Relaxed structures from a DFT study of atomic H adsorbed on Al/Ni-terminated NiAl(110) precovered with 2.4 (Cp) per nm²

They can include metastable forms and reference structures, such as a clean host or a free molecule. Learned potentials proposed many of the starting structures, and made any amorphous part.

A slab (Al56C20H21Ni56), relaxed in rev-vdW-DF2 with the first 56 atoms held:
153
Lattice="14.112 0 0 -4.704 11.6418 0 0 0 22.5" pbc="T T F"
Ni 0 0 6
Ni 7.056 0 6
Al 4.704 0.832 6
Al 11.76 0.832 6
Ni 2.352 1.663 6
Ni 9.408 1.663 6
Al 0 2.495 6
Al 7.056 2.495 6
Ni 4.704 3.326 6
Ni 11.76 3.326 6
Al 2.352 4.158 6
Al 9.408 4.158 6
Ni 0 4.989 6
Ni 7.056 4.989 6
Al -2.352 5.821 6
Al 4.704 5.821 6
Ni 2.352 6.652 6
Ni 9.408 6.652 6
Al 0 7.484 6
Al 7.056 7.484 6
Ni -2.352 8.316 6
Ni 4.704 8.316 6
Al 2.352 9.147 6
Al 9.408 9.147 6
Ni 0 9.979 6
Ni 7.056 9.979 6
Al -2.352 10.81 6
Al 4.704 10.81 6
Ni 3.528 0 8.037
Ni 10.584 0 8.037
Al 1.176 0.832 8.037
Al 8.232 0.832 8.037
Ni 5.88 1.663 8.037
Ni 12.936 1.663 8.037
Al 3.528 2.495 8.037
Al 10.584 2.495 8.037
Ni 1.176 3.326 8.037
Ni 8.232 3.326 8.037
Al -1.176 4.158 8.037
Al 5.88 4.158 8.037
Ni 3.528 4.989 8.037
Ni 10.584 4.989 8.037
Al 1.176 5.821 8.037
Al 8.232 5.821 8.037
Ni -1.176 6.652 8.037
Ni 5.88 6.652 8.037
Al 3.528 7.484 8.037
Al 10.584 7.484 8.037
Ni 1.176 8.316 8.037
Ni 8.232 8.316 8.037
Al -1.176 9.147 8.037
Al 5.88 9.147 8.037
Ni -3.528 9.979 8.037
Ni 3.528 9.979 8.037
Al 1.176 10.81 8.037
Al 8.232 10.81 8.037
Ni 7.056 0.007 10.037
Al 11.763 0.831 10.002
Ni 4.704 3.326 9.977
Al -2.354 5.823 10.002
Ni 2.347 6.649 10.037
Ni 9.381 6.679 10.033
Al 2.35 9.149 9.977
Ni -4.678 11.618 10.033
Al 4.678 0.829 10.054
Ni 2.364 1.66 10.095
Ni 9.407 1.68 10.131
Al 0.014 2.514 10.069
Al 7.076 2.506 10.069
Ni 11.761 3.328 10.055
Al 2.333 4.15 10.071
Al 9.394 4.141 10.069
Ni 0.002 4.974 10.137
Ni 7.043 4.993 10.095
Al 4.726 5.829 10.06
Al 0.015 7.479 10.059
Al 7.042 7.484 10.141
Ni -2.336 8.35 10.079
Ni 4.723 8.332 10.108
Al 9.407 9.148 10.105
Ni 7.035 9.945 10.085
Ni -0.023 9.972 10.106
Al -2.342 10.812 10.137
Al 4.686 10.819 10.06
Ni 10.593 0.075 11.929
Ni 12.905 1.65 11.929
Ni 5.883 1.659 11.935
Ni 3.524 4.99 11.941
Ni 10.617 5.005 11.929
Ni -1.185 6.582 11.93
Ni 1.282 8.362 11.972
Ni 3.423 9.927 11.972
Al 1.127 0.86 12.068
Al 3.578 2.553 12.102
Ni 8.248 3.297 12.125
Ni 1.157 3.353 12.126
Al 5.827 4.093 12.098
Al 8.282 5.792 12.07
Al 3.544 7.423 12.062
Al 10.626 7.436 12.059
Al 1.16 10.874 12.054
Al 8.187 10.861 12.062
Ni 3.549 0.092 12.177
Al 8.228 0.778 12.204
Al 10.62 2.515 12.227
Al -1.209 4.139 12.24
Al 1.186 5.883 12.209
Ni 5.873 6.546 12.183
Ni 8.291 8.301 12.16
Al -1.106 9.032 12.174
Al 5.799 9.264 12.185
Ni -3.587 10.002 12.16
H 2.144 9.42 12.993
C 2.59 0.151 14.104
C 6.855 6.497 14.101
C 8.067 7.353 14.09
C -3.34 10.957 14.09
C 5.717 7.361 14.181
C 7.634 8.718 14.155
C 6.167 8.755 14.215
C -1.463 9.524 14.213
C -2.929 9.584 14.152
C -0.99 10.91 14.181
C 8.469 2.938 14.343
C 0.854 3.676 14.361
H 2.612 1.149 14.543
C 7.951 1.608 14.528
H 1.353 2.721 14.515
H 7.873 3.836 14.497
C 1.497 4.949 14.525
H 2.576 5.098 14.543
H 6.851 5.503 14.548
H 9.014 7.003 14.507
H -4.28 11.32 14.511
H 6.89 1.363 14.564
C 9.882 2.867 14.617
C -0.548 3.888 14.622
H 4.76 7.041 14.594
H 10.555 8.792 14.56
H 8.25 9.522 14.56
H -0.026 11.214 14.588
H 12.836 3.087 14.749
H 10.532 3.736 14.709
C 9.027 0.753 14.846
C 0.507 5.914 14.817
H -0.957 8.771 14.822
H 5.653 9.495 14.833
C 10.212 1.529 14.905
C -0.747 5.256 14.888
H 0.685 6.976 14.978
H 4.248 11.323 15.019
H 11.21 1.145 15.106
H -1.705 5.735 15.081

A slab (Al56C20H21Ni56), relaxed in rev-vdW-DF2 with the first 56 atoms held:
153
Lattice="14.112 0 0 -4.704 11.6418 0 0 0 22.5" pbc="T T F"
Ni 0 0 6
Ni 7.056 0 6
Al 4.704 0.832 6
Al 11.76 0.832 6
Ni 2.352 1.663 6
Ni 9.408 1.663 6
Al 0 2.495 6
Al 7.056 2.495 6
Ni 4.704 3.326 6
Ni 11.76 3.326 6
Al 2.352 4.158 6
Al 9.408 4.158 6
Ni 0 4.989 6
Ni 7.056 4.989 6
Al -2.352 5.821 6
Al 4.704 5.821 6
Ni 2.352 6.652 6
Ni 9.408 6.652 6
Al 0 7.484 6
Al 7.056 7.484 6
Ni -2.352 8.316 6
Ni 4.704 8.316 6
Al 2.352 9.147 6
Al 9.408 9.147 6
Ni 0 9.979 6
Ni 7.056 9.979 6
Al -2.352 10.81 6
Al 4.704 10.81 6
Ni 3.528 0 8.037
Ni 10.584 0 8.037
Al 1.176 0.832 8.037
Al 8.232 0.832 8.037
Ni 5.88 1.663 8.037
Ni 12.936 1.663 8.037
Al 3.528 2.495 8.037
Al 10.584 2.495 8.037
Ni 1.176 3.326 8.037
Ni 8.232 3.326 8.037
Al -1.176 4.158 8.037
Al 5.88 4.158 8.037
Ni 3.528 4.989 8.037
Ni 10.584 4.989 8.037
Al 1.176 5.821 8.037
Al 8.232 5.821 8.037
Ni -1.176 6.652 8.037
Ni 5.88 6.652 8.037
Al 3.528 7.484 8.037
Al 10.584 7.484 8.037
Ni 1.176 8.316 8.037
Ni 8.232 8.316 8.037
Al -1.176 9.147 8.037
Al 5.88 9.147 8.037
Ni -3.528 9.979 8.037
Ni 3.528 9.979 8.037
Al 1.176 10.81 8.037
Al 8.232 10.81 8.037
Al 11.761 0.83 10.02
Ni 2.365 1.623 10.042
Al -0.005 2.487 10.032
Ni 11.771 3.336 10.042
Al 2.339 4.15 9.996
Ni 9.411 6.654 9.962
Al 2.36 9.162 9.975
Ni 7.038 9.97 10.048
Al 4.702 10.815 10.049
Ni 7.046 0.032 10.052
Al 4.698 0.845 10.081
Ni 9.406 1.69 10.057
Al 7.065 2.514 10.135
Ni 4.748 3.335 10.078
Al 9.386 4.152 10.064
Ni -0.022 4.977 10.141
Ni 7.041 4.986 10.144
Al -2.344 5.825 10.061
Al 4.721 5.854 10.08
Ni 2.349 6.669 10.062
Al -0.007 7.454 10.102
Al 7.046 7.482 10.057
Ni -2.338 8.316 10.139
Al 9.429 9.153 10.065
Ni -0.041 9.962 10.086
Al -2.357 10.79 10.138
Ni 9.415 11.612 10.06
Ni 4.716 8.339 10.159
Ni 1.17 3.339 11.941
Ni 3.445 4.96 11.903
Ni 10.59 4.954 11.94
Ni 8.224 8.347 11.94
Ni 1.306 8.372 11.941
Ni 10.591 0.03 11.957
Ni 12.94 1.638 11.953
Ni 3.482 9.942 11.977
Al 1.151 10.827 12
Ni 3.519 0.078 12.146
Al 8.28 0.786 12.08
Al 1.135 0.881 12.087
Ni 5.897 1.601 12.146
Al 3.495 2.546 12.053
Al 10.648 2.475 12.117
Al 8.306 5.867 12.074
Ni -1.201 6.534 12.107
Ni 5.92 6.759 12.101
Al 10.516 7.434 12.078
Al 8.171 10.829 12.118
Ni 8.332 3.327 12.175
Al 5.805 4.25 12.178
Al 1.194 5.827 12.205
Al 3.546 7.42 12.19
Al -1.115 9.041 12.165
Ni -3.624 9.977 12.177
Al -1.175 4.064 12.258
Al 5.869 9.242 12.262
H 2.106 9.468 12.959
C 2.562 0.184 14.075
C 6.871 1.472 14.073
C 5.719 2.325 14.13
C 8.072 2.342 14.1
C -3.344 10.958 14.102
C -0.989 10.972 14.121
C 6.158 3.727 14.203
C 7.627 3.697 14.181
C -2.901 9.602 14.172
C -1.429 9.568 14.187
C -1.071 6.17 14.32
C 5.801 7.119 14.302
H 6.538 6.328 14.432
H 6.894 0.464 14.494
H 2.542 1.19 14.499
H 4.761 2.004 14.541
H 9.023 1.999 14.509
H -1.802 6.965 14.463
H -4.292 11.3 14.519
H -0.035 11.291 14.544
H 8.245 4.496 14.591
C -1.383 4.781 14.564
H 3.871 6.007 14.606
C 0.341 6.314 14.563
C 4.395 6.962 14.58
H 0.87 7.266 14.597
C 6.11 8.506 14.561
H -3.517 8.803 14.586
H 7.122 8.904 14.636
H 11.718 4.386 14.653
H -0.904 8.874 14.849
C -0.19 4.11 14.9
H 5.629 4.424 14.858
C 0.869 5.05 14.897
C 4.923 9.161 14.948
C 3.874 8.214 14.96
H -0.098 3.045 15.101
H 1.913 4.824 15.099
H 2.833 8.426 15.198
H 4.831 10.222 15.172

A slab (Al56C20H21Ni56), relaxed in rev-vdW-DF2 with the first 56 atoms held:
153
Lattice="14.112 0 0 -4.704 11.6418 0 0 0 22.5" pbc="T T F"
Ni 0 0 6
Ni 7.056 0 6
Al 4.704 0.832 6
Al 11.76 0.832 6
Ni 2.352 1.663 6
Ni 9.408 1.663 6
Al 0 2.495 6
Al 7.056 2.495 6
Ni 4.704 3.326 6
Ni 11.76 3.326 6
Al 2.352 4.158 6
Al 9.408 4.158 6
Ni 0 4.989 6
Ni 7.056 4.989 6
Al -2.352 5.821 6
Al 4.704 5.821 6
Ni 2.352 6.652 6
Ni 9.408 6.652 6
Al 0 7.484 6
Al 7.056 7.484 6
Ni -2.352 8.316 6
Ni 4.704 8.316 6
Al 2.352 9.147 6
Al 9.408 9.147 6
Ni 0 9.979 6
Ni 7.056 9.979 6
Al -2.352 10.81 6
Al 4.704 10.81 6
Ni 3.528 0 8.037
Ni 10.584 0 8.037
Al 1.176 0.832 8.037
Al 8.232 0.832 8.037
Ni 5.88 1.663 8.037
Ni 12.936 1.663 8.037
Al 3.528 2.495 8.037
Al 10.584 2.495 8.037
Ni 1.176 3.326 8.037
Ni 8.232 3.326 8.037
Al -1.176 4.158 8.037
Al 5.88 4.158 8.037
Ni 3.528 4.989 8.037
Ni 10.584 4.989 8.037
Al 1.176 5.821 8.037
Al 8.232 5.821 8.037
Ni -1.176 6.652 8.037
Ni 5.88 6.652 8.037
Al 3.528 7.484 8.037
Al 10.584 7.484 8.037
Ni 1.176 8.316 8.037
Ni 8.232 8.316 8.037
Al -1.176 9.147 8.037
Al 5.88 9.147 8.037
Ni -3.528 9.979 8.037
Ni 3.528 9.979 8.037
Al 1.176 10.81 8.037
Al 8.232 10.81 8.037
Ni 0 0 9.965
Ni 7.057 -0.001 10.036
Al 7.066 2.504 10.002
Al 9.421 4.169 10.05
Ni 7.047 5.022 10.044
Al -2.35 5.82 9.998
Ni 2.367 6.617 10.043
Al -0.009 7.469 10.049
Al 2.342 9.136 10.002
Al 4.689 0.795 10.078
Al 11.749 0.822 10.055
Ni 2.372 1.676 10.149
Ni 9.429 1.681 10.134
Al 0.029 2.491 10.057
Ni 4.663 3.32 10.076
Ni 11.746 3.322 10.052
Al 2.349 4.143 10.139
Ni 0.003 4.963 10.068
Al 4.707 5.82 10.1
Ni 9.41 6.671 10.069
Al 7.064 7.496 10.14
Ni -2.33 8.316 10.054
Ni 4.747 8.318 10.075
Al 9.384 9.145 10.06
Ni -0.022 9.956 10.137
Ni 7.037 9.964 10.146
Al -2.341 10.816 10.056
Al 4.719 10.843 10.077
Ni 5.952 1.666 11.905
Ni 12.926 1.674 11.935
Ni 8.236 3.305 11.946
Ni 1.174 8.33 11.946
Ni -3.515 9.968 11.938
Ni 3.458 9.972 11.904
Ni 10.638 5.054 11.999
Ni -1.227 6.591 12.001
Ni 10.597 0.099 12.094
Al 1.111 0.785 12.079
Al -1.193 4.11 12.069
Al 5.915 4.096 12.055
Al 8.279 5.763 12.088
Al 1.138 5.875 12.083
Al 3.497 7.542 12.054
Al 10.606 7.528 12.075
Al 8.299 10.854 12.076
Ni -1.188 11.535 12.095
Al 8.212 0.826 12.203
Al 3.608 2.405 12.179
Al 10.579 2.576 12.246
Ni 1.095 3.319 12.179
Ni 3.52 5.069 12.151
Ni 5.897 6.569 12.152
Ni 8.309 8.324 12.181
Al 5.802 9.232 12.178
Al 1.199 10.81 12.204
Al -1.172 9.057 12.262
H -2.184 5.588 12.99
C 1.346 4.297 14.104
C 3.7 4.333 14.134
C 2.54 5.176 14.078
C 6.875 6.466 14.083
C 5.71 7.302 14.135
C 8.062 7.352 14.112
C 1.804 2.945 14.184
C 3.273 2.929 14.207
C 6.129 8.709 14.209
C 7.597 8.701 14.19
C 10.477 0.476 14.315
C -1.056 11.157 14.325
H 2.912 0.308 14.443
H 6.495 11.313 14.442
H 0.394 4.63 14.519
H 4.654 4.663 14.546
H 6.91 5.457 14.499
H 2.509 6.185 14.496
H 4.756 6.968 14.545
H 9.017 7.024 14.523
C 9.068 0.35 14.575
H 5.583 0.623 14.592
C 10.811 1.86 14.554
H 1.193 2.139 14.59
H 11.83 2.239 14.635
H 8.204 9.512 14.592
C -1.363 9.768 14.573
H 3.821 11.047 14.606
C 0.353 11.311 14.57
H -2.373 9.371 14.666
C 8.561 1.621 14.914
H 3.81 2.233 14.857
C 9.631 2.546 14.905
C -0.167 9.106 14.919
H 5.585 9.404 14.854
C 0.886 10.05 14.912
H 7.521 1.86 15.125
H 9.555 3.612 15.111
H -0.069 8.043 15.129
H 1.931 9.831 15.118

A slab (Al56C20H21Ni56), relaxed in rev-vdW-DF2 with the first 56 atoms held:
153
Lattice="14.112 0 0 -4.704 11.6418 0 0 0 22.5" pbc="T T F"
Ni 0 0 6
Ni 7.056 0 6
Al 4.704 0.832 6
Al 11.76 0.832 6
Ni 2.352 1.663 6
Ni 9.408 1.663 6
Al 0 2.495 6
Al 7.056 2.495 6
Ni 4.704 3.326 6
Ni 11.76 3.326 6
Al 2.352 4.158 6
Al 9.408 4.158 6
Ni 0 4.989 6
Ni 7.056 4.989 6
Al -2.352 5.821 6
Al 4.704 5.821 6
Ni 2.352 6.652 6
Ni 9.408 6.652 6
Al 0 7.484 6
Al 7.056 7.484 6
Ni -2.352 8.316 6
Ni 4.704 8.316 6
Al 2.352 9.147 6
Al 9.408 9.147 6
Ni 0 9.979 6
Ni 7.056 9.979 6
Al -2.352 10.81 6
Al 4.704 10.81 6
Ni 3.528 0 8.037
Ni 10.584 0 8.037
Al 1.176 0.832 8.037
Al 8.232 0.832 8.037
Ni 5.88 1.663 8.037
Ni 12.936 1.663 8.037
Al 3.528 2.495 8.037
Al 10.584 2.495 8.037
Ni 1.176 3.326 8.037
Ni 8.232 3.326 8.037
Al -1.176 4.158 8.037
Al 5.88 4.158 8.037
Ni 3.528 4.989 8.037
Ni 10.584 4.989 8.037
Al 1.176 5.821 8.037
Al 8.232 5.821 8.037
Ni -1.176 6.652 8.037
Ni 5.88 6.652 8.037
Al 3.528 7.484 8.037
Al 10.584 7.484 8.037
Ni 1.176 8.316 8.037
Ni 8.232 8.316 8.037
Al -1.176 9.147 8.037
Al 5.88 9.147 8.037
Ni -3.528 9.979 8.037
Ni 3.528 9.979 8.037
Al 1.176 10.81 8.037
Al 8.232 10.81 8.037
Ni -0.001 0 9.965
Al 7.066 2.504 10.002
Al 9.421 4.168 10.05
Ni 7.047 5.022 10.044
Al -2.35 5.82 9.998
Ni 2.366 6.617 10.043
Al -0.009 7.469 10.049
Al 2.342 9.136 10.002
Ni 2.352 11.641 10.036
Al 4.689 0.794 10.078
Al 11.749 0.822 10.055
Ni 2.372 1.675 10.149
Ni 9.428 1.681 10.134
Al 0.029 2.491 10.058
Ni 4.663 3.32 10.076
Ni 11.746 3.322 10.052
Al 2.349 4.143 10.139
Ni 0.002 4.963 10.068
Al 4.707 5.82 10.1
Ni 9.41 6.67 10.068
Al 7.064 7.496 10.14
Ni -2.331 8.315 10.054
Ni 4.747 8.318 10.075
Al 9.384 9.145 10.06
Ni -0.022 9.956 10.136
Ni 7.037 9.964 10.145
Al -2.342 10.816 10.056
Al 4.719 10.843 10.077
Ni 5.951 1.665 11.904
Ni 12.925 1.673 11.936
Ni 8.236 3.305 11.946
Ni 1.174 8.33 11.946
Ni -3.516 9.968 11.938
Ni 3.457 9.972 11.904
Ni 10.638 5.053 11.999
Ni -1.227 6.589 12.001
Ni 10.596 0.1 12.094
Al 1.111 0.784 12.08
Al -1.192 4.109 12.07
Al 5.915 4.096 12.055
Al 8.279 5.762 12.088
Al 1.138 5.875 12.083
Al 3.497 7.542 12.054
Al 10.605 7.527 12.074
Al 8.298 10.854 12.077
Ni -1.188 11.534 12.095
Al 8.211 0.826 12.204
Al 3.608 2.404 12.18
Al 10.58 2.576 12.247
Ni 1.097 3.318 12.179
Ni 3.52 5.07 12.15
Ni 5.897 6.569 12.152
Ni 8.308 8.324 12.181
Al 5.802 9.233 12.179
Al 1.198 10.81 12.205
Al -1.172 9.055 12.259
H -2.184 5.587 12.99
C 1.348 4.295 14.105
C 3.702 4.337 14.134
C 2.54 5.177 14.078
C 6.872 6.466 14.084
C 5.708 7.302 14.136
C 8.06 7.352 14.113
C 1.81 2.945 14.186
C 3.278 2.932 14.208
C 6.127 8.709 14.209
C 7.595 8.701 14.191
C 10.467 0.479 14.319
C -1.053 11.16 14.323
H 2.928 0.324 14.443
H 6.484 11.316 14.441
H 0.396 4.627 14.52
H 4.656 4.668 14.545
H 6.908 5.457 14.499
H 2.507 6.186 14.495
H 4.754 6.968 14.544
H 9.015 7.024 14.523
C 9.057 0.354 14.576
H 5.603 0.59 14.606
C 10.802 1.863 14.558
H 1.2 2.136 14.592
H 11.82 2.241 14.639
H 8.203 9.512 14.593
C -1.386 9.777 14.566
H 3.81 11.052 14.609
C 0.357 11.288 14.576
H -2.404 9.398 14.65
C 8.55 1.626 14.915
H 3.818 2.237 14.857
C 9.621 2.55 14.908
C -0.205 9.092 14.916
H 5.583 9.404 14.854
C 0.865 10.017 14.918
H 7.51 1.866 15.124
H 9.546 3.616 15.112
H -0.128 8.026 15.123
H 1.906 9.778 15.126

A slab (Al56C20H20Ni56), relaxed in rev-vdW-DF2 with the first 56 atoms held:
152
Lattice="14.112 0 0 -4.704 11.6418 0 0 0 22.5" pbc="T T F"
Ni 0 0 6
Ni 7.056 0 6
Al 4.704 0.832 6
Al 11.76 0.832 6
Ni 2.352 1.663 6
Ni 9.408 1.663 6
Al 0 2.495 6
Al 7.056 2.495 6
Ni 4.704 3.326 6
Ni 11.76 3.326 6
Al 2.352 4.158 6
Al 9.408 4.158 6
Ni 0 4.989 6
Ni 7.056 4.989 6
Al -2.352 5.821 6
Al 4.704 5.821 6
Ni 2.352 6.652 6
Ni 9.408 6.652 6
Al 0 7.484 6
Al 7.056 7.484 6
Ni -2.352 8.316 6
Ni 4.704 8.316 6
Al 2.352 9.147 6
Al 9.408 9.147 6
Ni 0 9.979 6
Ni 7.056 9.979 6
Al -2.352 10.81 6
Al 4.704 10.81 6
Ni 3.528 0 8.037
Ni 10.584 0 8.037
Al 1.176 0.832 8.037
Al 8.232 0.832 8.037
Ni 5.88 1.663 8.037
Ni 12.936 1.663 8.037
Al 3.528 2.495 8.037
Al 10.584 2.495 8.037
Ni 1.176 3.326 8.037
Ni 8.232 3.326 8.037
Al -1.176 4.158 8.037
Al 5.88 4.158 8.037
Ni 3.528 4.989 8.037
Ni 10.584 4.989 8.037
Al 1.176 5.821 8.037
Al 8.232 5.821 8.037
Ni -1.176 6.652 8.037
Ni 5.88 6.652 8.037
Al 3.528 7.484 8.037
Al 10.584 7.484 8.037
Ni 1.176 8.316 8.037
Ni 8.232 8.316 8.037
Al -1.176 9.147 8.037
Al 5.88 9.147 8.037
Ni -3.528 9.979 8.037
Ni 3.528 9.979 8.037
Al 1.176 10.81 8.037
Al 8.232 10.81 8.037
Ni 7.038 0.039 10.041
Al 11.758 0.834 10.018
Ni 2.367 1.63 10.042
Al -0.007 2.487 10.032
Ni 11.769 3.339 10.043
Al 2.341 4.15 10
Ni 2.35 6.655 10.037
Ni 9.406 6.654 9.963
Al 2.359 9.16 10
Ni 7.044 9.97 10.042
Al 4.708 10.822 10.032
Al 4.703 0.834 10.098
Ni 9.4 1.695 10.058
Al 7.06 2.514 10.141
Ni 4.746 3.334 10.075
Al 9.383 4.155 10.066
Ni -0.025 4.975 10.137
Ni 7.038 4.983 10.146
Al -2.347 5.83 10.06
Al 4.718 5.857 10.079
Al -0.018 7.452 10.079
Al 7.047 7.479 10.06
Ni -2.337 8.326 10.147
Ni 4.724 8.336 10.137
Al 9.429 9.153 10.066
Ni -0.046 9.976 10.075
Al -2.359 10.796 10.142
Ni 9.412 11.615 10.059
Ni 1.165 3.344 11.938
Ni 3.45 4.985 11.903
Ni 10.59 4.963 11.94
Ni 1.248 8.328 11.903
Ni 8.219 8.348 11.941
Ni 3.534 9.969 11.939
Ni 10.582 0.029 11.951
Ni 12.933 1.64 11.95
Ni 3.514 0.088 12.148
Al 8.269 0.785 12.085
Al 1.134 0.886 12.085
Ni 5.889 1.587 12.149
Al 10.642 2.478 12.115
Al 3.492 2.559 12.052
Al 8.295 5.875 12.08
Ni -1.194 6.552 12.096
Ni 5.889 6.763 12.094
Al 10.513 7.438 12.078
Al 1.207 10.755 12.052
Al 8.169 10.833 12.115
Ni 8.325 3.334 12.177
Al 5.8 4.251 12.177
Al 1.192 5.827 12.202
Al 3.504 7.484 12.204
Al -1.102 9.064 12.177
Ni -3.628 9.978 12.177
Al -1.18 4.072 12.258
Al 5.879 9.24 12.26
C 2.529 0.2 14.074
C 6.87 1.478 14.076
C 5.711 2.323 14.13
C 8.064 2.357 14.104
C -3.369 10.963 14.102
C -1.015 10.999 14.128
C 6.14 3.727 14.202
C 7.609 3.708 14.183
C -2.912 9.611 14.182
C -1.443 9.594 14.201
C -1.062 6.193 14.316
C 5.728 7.145 14.326
H 6.441 6.331 14.443
H -1.773 7.007 14.446
H 6.899 0.47 14.495
H 2.499 1.208 14.493
H 4.756 1.995 14.543
H 9.018 2.021 14.515
H -4.322 11.297 14.513
H -0.062 11.327 14.543
H 11.674 4.448 14.635
H 8.221 4.514 14.591
C -1.415 4.814 14.554
H 3.764 6.095 14.608
C 0.35 6.299 14.57
C 4.315 7.033 14.571
H 0.904 7.236 14.607
C 6.075 8.524 14.565
H -3.523 8.806 14.591
H 7.096 8.894 14.651
C -0.243 4.109 14.898
H 5.603 4.422 14.854
C 0.84 5.02 14.905
C 3.819 8.312 14.902
H -0.906 8.901 14.854
C 4.899 9.226 14.901
H -0.183 3.042 15.1
H 1.877 4.765 15.112
H 2.78 8.565 15.102
H 4.835 10.293 15.101
